Relaxed crystal structures

CuAlGeSe4 (I-4), relaxed in r2SCANh:
{"group": "I-4", "cell": {"a": 5.527, "c": 10.693}, "sites": [["Cu", "2a", 0, 0, 0], ["Al", "2c", 0, 0.5, 0.25], ["Ge", "2b", 0, 0, 0.5], ["Se", "8g", 0.2347, 0.256, 0.6311]]}

HgGaAlSe4 (I-4), relaxed in r2SCANh:
{"group": "I-4", "cell": {"a": 5.806, "c": 10.784}, "sites": [["Hg", "2a", 0, 0, 0], ["Ga", "2b", 0, 0, 0.5], ["Al", "2c", 0, 0.5, 0.25], ["Se", "8g", 0.2284, 0.2334, 0.6387]]}

CuGaSnS4 (I-4), relaxed in r2SCANh:
{"group": "I-4", "cell": {"a": 5.422, "c": 10.45}, "sites": [["Cu", "2a", 0, 0, 0], ["Ga", "2c", 0, 0.5, 0.25], ["Sn", "2b", 0, 0, 0.5], ["S", "8g", 0.2411, 0.2429, 0.8676]]}

AgGaGeSe4 (I-4), relaxed in r2SCANh:
{"group": "I-4", "cell": {"a": 5.835, "c": 10.451}, "sites": [["Ag", "2a", 0, 0, 0], ["Ga", "2c", 0, 0.5, 0.25], ["Ge", "2b", 0, 0, 0.5], ["Se", "8g", 0.2236, 0.2345, 0.6368]]}

AgAlGeSe4 (I-4), relaxed in r2SCANh:
{"group": "I-4", "cell": {"a": 5.852, "c": 10.375}, "sites": [["Ag", "2a", 0, 0, 0], ["Al", "2c", 0, 0.5, 0.25], ["Ge", "2b", 0, 0, 0.5], ["Se", "8g", 0.2255, 0.2316, 0.6374]]}

CdInAlSe4 (I-4), relaxed in r2SCANh:
{"group": "I-4", "cell": {"a": 5.977, "c": 10.937}, "sites": [["Cd", "2a", 0, 0, 0], ["In", "2b", 0, 0, 0.5], ["Al", "2c", 0, 0.5, 0.25], ["Se", "8g", 0.2424, 0.2488, 0.3576]]}

CuAlSnSe4 (I-4), relaxed in r2SCANh:
{"group": "I-4", "cell": {"a": 5.685, "c": 10.91}, "sites": [["Cu", "2a", 0, 0, 0], ["Al", "2c", 0, 0.5, 0.25], ["Sn", "2b", 0, 0, 0.5], ["Se", "8g", 0.254, 0.2636, 0.6354]]}

AgGaSnS4 (I-4), relaxed in r2SCANh:
{"group": "I-4", "cell": {"a": 5.775, "c": 10.174}, "sites": [["Ag", "2a", 0, 0, 0], ["Ga", "2c", 0, 0.5, 0.25], ["Sn", "2b", 0, 0, 0.5], ["S", "8g", 0.2689, 0.2537, 0.8612]]}
